Relaxed structures: V3Mo2

Films of V3Mo2 with (11-20) faces were cut to different thicknesses. Each has the bulk's composition, and bare surfaces. Indices refer to the conventional cell of the ordered crystal (R-3m). On the cubic axes of the simpler crystal in which V and Mo aren't told apart, (11-20) is of the type {110}. The in-plane lattice was held at the bulk's, and all atoms relaxed.

V3Mo2 (R-3m), relaxed in r2SCAN+SOC:
{"group": "R-3m", "cell": {"a": 4.247, "c": 13.558}, "sites": [["Mo", "6c", 0, 0, 0.402], ["V", "3a", 0, 0, 0], ["V", "6c", 0, 0, 0.2027]]}

The (11-20) surface of V3Mo2 (R-3m), 4.2 Å film, relaxed in r2SCAN:
10
Lattice="6.6694 -0.0348 0 -1.2391 4.9924 0 0 0 15.1149" pbc="T T F"
V 4.548 0.431 6.638
Mo 0.301 1.52 6.555
Mo 5.13 3.437 6.555
V 0.882 4.527 6.638
V 2.715 2.479 6.664
V 0 0 8.451
V 4.837 2.013 8.477
V 0.594 2.945 8.477
Mo 2.415 0.958 8.56
Mo 3.016 3.999 8.56

The (11-20) surface of V3Mo2 (R-3m), 4.2 Å film, relaxed in PBEsol:
10
Lattice="6.6134 0 0 -1.2028 4.9395 0 0 0 15.1149" pbc="T T F"
V 4.506 0.476 6.641
Mo 0.31 1.491 6.558
V 2.705 2.47 6.642
Mo 5.1 3.449 6.558
V 0.904 4.464 6.641
V 0 0 8.472
V 4.813 1.994 8.474
V 0.598 2.946 8.474
Mo 2.395 0.979 8.557
Mo 3.015 3.961 8.557

The (11-20) surface of V3Mo2 (R-3m), 4.2 Å film, relaxed in r2SCAN+SOC:
10
Lattice="6.669 -0.0308 0 -1.236 4.9909 0 0 0 15.1149" pbc="T T F"
V 4.547 0.437 6.638
Mo 0.302 1.518 6.555
Mo 5.131 3.442 6.555
V 0.886 4.523 6.638
V 2.716 2.48 6.66
V 0 0 8.455
V 4.838 2.012 8.477
V 0.595 2.948 8.477
Mo 2.414 0.962 8.56
Mo 3.019 3.998 8.56

The (11-20) surface of V3Mo2 (R-3m), 6.3 Å film, relaxed in r2SCAN:
15
Lattice="6.6694 -0.0348 0 -1.2391 4.9924 0 0 0 17.2297" pbc="T T F"
Mo 0.272 1.517 6.504
Mo 5.158 3.44 6.504
V 4.597 0.442 6.56
V 2.715 2.479 6.586
V 0.833 4.516 6.56
V 0 0 8.615
Mo 2.415 0.976 8.615
V 4.858 1.986 8.615
V 0.572 2.972 8.615
Mo 3.016 3.982 8.615
V 2.715 2.479 10.643
V 4.597 0.442 10.67
Mo 0.272 1.517 10.725
Mo 5.158 3.44 10.725
V 0.833 4.516 10.67

The (11-20) surface of V3Mo2 (R-3m), 6.3 Å film, relaxed in PBEsol:
15
Lattice="6.6134 0 0 -1.2028 4.9395 0 0 0 17.2297" pbc="T T F"
Mo 0.281 1.5 6.512
Mo 5.13 3.439 6.512
V 4.554 0.466 6.566
V 2.705 2.47 6.589
V 0.857 4.474 6.566
V 0 0 8.615
Mo 2.398 0.983 8.615
V 4.829 1.986 8.615
V 0.582 2.953 8.615
Mo 3.013 3.957 8.615
V 2.705 2.47 10.641
V 4.554 0.466 10.663
Mo 0.281 1.5 10.718
Mo 5.13 3.439 10.718
V 0.857 4.474 10.663

The (11-20) surface of V3Mo2 (R-3m), 6.3 Å film, relaxed in r2SCAN+SOC:
15
Lattice="6.669 -0.0308 0 -1.236 4.9909 0 0 0 17.2297" pbc="T T F"
Mo 0.274 1.517 6.503
Mo 5.159 3.443 6.503
V 4.598 0.444 6.559
V 2.716 2.48 6.585
V 0.835 4.516 6.559
V 0 0 8.615
Mo 2.415 0.978 8.615
V 4.859 1.988 8.615
V 0.574 2.972 8.615
Mo 3.018 3.982 8.615
V 2.716 2.48 10.644
V 4.598 0.444 10.67
Mo 0.274 1.517 10.726
Mo 5.159 3.443 10.726
V 0.835 4.516 10.67

The (11-20) surface of V3Mo2 (R-3m), 8.5 Å film, relaxed in r2SCAN:
20
Lattice="6.6694 -0.0348 0 -1.2391 4.9924 0 0 0 19.3446" pbc="T T F"
Mo 0.281 1.518 6.527
Mo 5.15 3.439 6.527
V 4.608 0.442 6.588
V 2.715 2.479 6.609
V 0.822 4.516 6.588
V 0 0 8.6
Mo 2.426 0.972 8.603
V 4.844 1.986 8.587
V 0.587 2.972 8.587
Mo 3.004 3.986 8.603
Mo 0.289 1.507 10.742
V 2.715 2.479 10.745
Mo 5.141 3.451 10.742
V 4.541 0.458 10.758
V 0.889 4.499 10.758
V 0 0 12.736
Mo 2.434 0.961 12.818
V 4.777 2.002 12.757
V 0.654 2.955 12.757
Mo 2.996 3.997 12.818

The (11-20) surface of V3Mo2 (R-3m), 8.5 Å film, relaxed in PBEsol:
20
Lattice="6.6134 0 0 -1.2028 4.9395 0 0 0 19.3446" pbc="T T F"
Mo 0.289 1.501 6.536
Mo 5.122 3.439 6.536
V 4.565 0.467 6.595
V 2.705 2.47 6.611
V 0.846 4.472 6.595
V 0 0 8.606
Mo 2.408 0.978 8.607
V 4.814 1.99 8.592
V 0.597 2.95 8.592
Mo 3.002 3.962 8.607
Mo 0.297 1.492 10.737
V 2.705 2.47 10.739
Mo 5.114 3.448 10.737
V 4.505 0.48 10.752
V 0.906 4.46 10.752
V 0 0 12.733
V 4.754 2.002 12.75
V 0.657 2.937 12.75
Mo 2.417 0.969 12.809
Mo 2.994 3.97 12.809

The (11-20) surface of V3Mo2 (R-3m), 8.5 Å film, relaxed in r2SCAN+SOC:
20
Lattice="6.669 -0.0308 0 -1.236 4.9909 0 0 0 19.3446" pbc="T T F"
Mo 0.281 1.518 6.525
Mo 5.152 3.442 6.525
V 4.608 0.444 6.587
V 2.716 2.48 6.609
V 0.825 4.516 6.587
V 0 0 8.6
Mo 2.426 0.974 8.602
V 4.845 1.988 8.586
V 0.588 2.972 8.586
Mo 3.007 3.986 8.602
Mo 0.291 1.506 10.742
V 2.716 2.48 10.745
Mo 5.142 3.454 10.742
V 4.541 0.461 10.758
V 0.892 4.499 10.758
V 0 0 12.736
Mo 2.435 0.962 12.819
V 4.777 2.006 12.757
V 0.656 2.954 12.757
Mo 2.998 3.998 12.819
